Relaxed structures from a DFT study of a free-standing (011) film of 8 cation layers cut from polar orthorhombic (Pca21) HfO2; polar axis c, at -3% biaxial strain, bare

They can include metastable forms, forms that only their symmetry keeps from distorting, and reference structures, such as a clean host or a free molecule. Many lattices were held, and may come from another functional. Learned potentials proposed many of the starting structures, and made any amorphous part.

A bulk crystal (HfO2), relaxed in r2SCAN+rVV10 with the lattice of the film's plane held:
{"group": "Pc", "cell": {"a": 5.028, "b": 5.068, "c": 5.025, "beta": 93.39}, "sites": [["Hf", "2a", 0.2645, 0.2204, 0.2534], ["Hf", "2a", 0.7291, 0.2833, 0.7605], ["O", "2a", 0.0776, 0.1195, 0.8844], ["O", "2a", 0.4589, 0.4877, 0.0039], ["O", "2a", 0.5438, 0.008, 0.5052], ["O", "2a", 0.9261, 0.376, 0.3947]]}

A film (16 Hf and 32 O atoms), relaxed in r2SCAN+rVV10:
48
Lattice="5.068 0 0 0 6.8952 0 0 0 28.8" pbc="T T F"
O 4.806 5.02 7.018
O 0.183 1.541 7.539
Hf 4.704 3.367 8.163
Hf 0.015 6.565 8.223
O 2.763 3.438 8.647
O 3.348 6.677 9.105
O 0.442 4.756 9.392
O 1.1 0.175 9.997
Hf 2.633 1.698 10.066
Hf 2.292 5.111 10.135
O 4.562 2.408 10.18
O 1.977 3.233 11.065
O 3.782 5.1 11.539
O 3.092 0.893 11.864
Hf 0.123 3.531 11.927
O 1.271 5.372 11.94
Hf 4.947 6.885 11.91
O 0.627 1.626 12.604
O 3.818 3.311 13.433
Hf 2.694 5.154 13.618
Hf 2.349 1.843 13.794
O 1.247 3.667 13.781
O 4.448 6.259 13.771
O 1.836 6.8 14.283
O 3.736 1.591 15.311
Hf 4.878 3.437 15.513
Hf 0.164 0.1 15.648
O 1.249 1.921 15.593
O 3.16 4.588 15.553
O 0.702 5.08 16.121
O 3.875 6.767 17.173
Hf 2.717 1.742 17.292
O 1.331 0.177 17.423
O 4.412 2.897 17.423
Hf 2.39 5.238 17.425
O 1.791 3.352 17.977
O 3.76 4.992 18.946
O 3.218 1.192 19.23
Hf 4.902 6.847 19.166
O 1.331 5.395 19.304
Hf 0.161 3.586 19.518
O 0.739 1.635 19.776
Hf 2.724 5.229 20.892
Hf 2.386 1.807 20.956
O 3.825 3.31 20.976
O 4.497 6.182 20.955
O 1.397 3.627 21.194
O 2.136 0.046 21.782

A film (16 Hf and 32 O atoms), relaxed in r2SCAN+rVV10:
48
Lattice="5.068 0 0 0 6.8952 0 0 0 27.3" pbc="T T F"
O 2.38 1.603 6.981
O 2.38 5.05 6.981
O 5.018 1.602 7.058
O 5.018 5.05 7.058
Hf 1.218 3.326 7.378
Hf 1.218 6.774 7.378
Hf 3.702 1.602 8.601
Hf 3.702 5.05 8.601
O 2.565 3.326 8.868
O 2.565 6.774 8.868
O 5.057 3.326 8.995
O 5.057 6.774 8.995
O 4.065 1.602 10.764
O 4.064 5.05 10.764
O 1.498 1.602 10.866
O 1.498 5.049 10.866
Hf 0.421 3.325 11.092
Hf 0.421 6.773 11.092
Hf 2.874 1.602 12.45
Hf 2.874 5.049 12.45
O 1.794 3.326 12.678
O 1.794 6.773 12.678
O 4.293 3.325 12.753
O 4.293 6.773 12.753
O 3.367 1.602 14.547
O 3.367 5.05 14.547
O 0.797 1.602 14.622
O 0.797 5.05 14.622
Hf 4.787 3.326 14.85
Hf 4.787 6.773 14.85
Hf 2.171 1.602 16.208
Hf 2.171 5.049 16.208
O 1.095 3.326 16.434
O 1.095 6.773 16.434
O 3.596 3.326 16.536
O 3.596 6.773 16.536
O 2.604 1.602 18.305
O 2.604 5.049 18.305
O 0.028 1.602 18.433
O 0.028 5.049 18.433
Hf 3.96 3.326 18.699
Hf 3.96 6.773 18.699
Hf 1.376 1.602 19.923
Hf 1.376 5.049 19.922
O 2.644 3.326 20.243
O 2.644 6.773 20.243
O 0.214 3.325 20.319
O 0.214 6.773 20.319

A film (16 Hf and 32 O atoms), relaxed in r2SCAN+rVV10:
48
Lattice="5.068 0 0 0 6.8952 0 0 0 29.7" pbc="T T F"
O 4.514 5.52 7.004
O 3.916 1.718 7.871
Hf 4.975 3.734 7.87
O 1.261 2.079 8.001
Hf 0.111 0.131 8.197
O 1.198 5.093 8.621
O 3.633 3.888 9.251
Hf 2.701 1.914 9.51
O 3.845 6.719 9.737
O 1.338 0.333 10.004
Hf 2.371 5.239 10.225
O 1.553 3.305 10.608
O 4.097 2.01 11.095
Hf 4.894 0.134 11.632
O 3.846 4.96 11.815
O 1.252 5.463 11.989
Hf 0.191 3.384 12.105
O 0.98 1.474 12.646
O 3.512 0.234 13.101
Hf 2.735 5.186 13.616
O 3.79 3.133 13.771
O 1.301 3.643 13.937
Hf 2.361 1.604 14.125
O 1.585 6.562 14.629
O 4.119 5.315 15.074
Hf 4.895 3.378 15.578
O 3.835 1.339 15.766
O 1.256 1.848 15.931
Hf 0.201 6.69 16.086
O 0.979 4.748 16.601
O 3.515 3.508 17.057
Hf 2.725 1.598 17.597
O 3.787 6.414 17.712
O 1.312 0.022 17.887
Hf 2.361 4.848 18.07
O 1.563 2.972 18.605
O 4.087 1.676 19.096
Hf 4.906 6.638 19.477
O 3.874 4.649 19.698
O 1.312 5.156 19.965
Hf 0.169 3.068 20.192
O 1.104 1.093 20.447
O 3.739 6.783 21.085
Hf 2.648 4.85 21.504
O 3.797 2.904 21.701
Hf 2.444 1.247 21.831
O 1.384 3.263 21.831
O 1.981 6.356 22.696
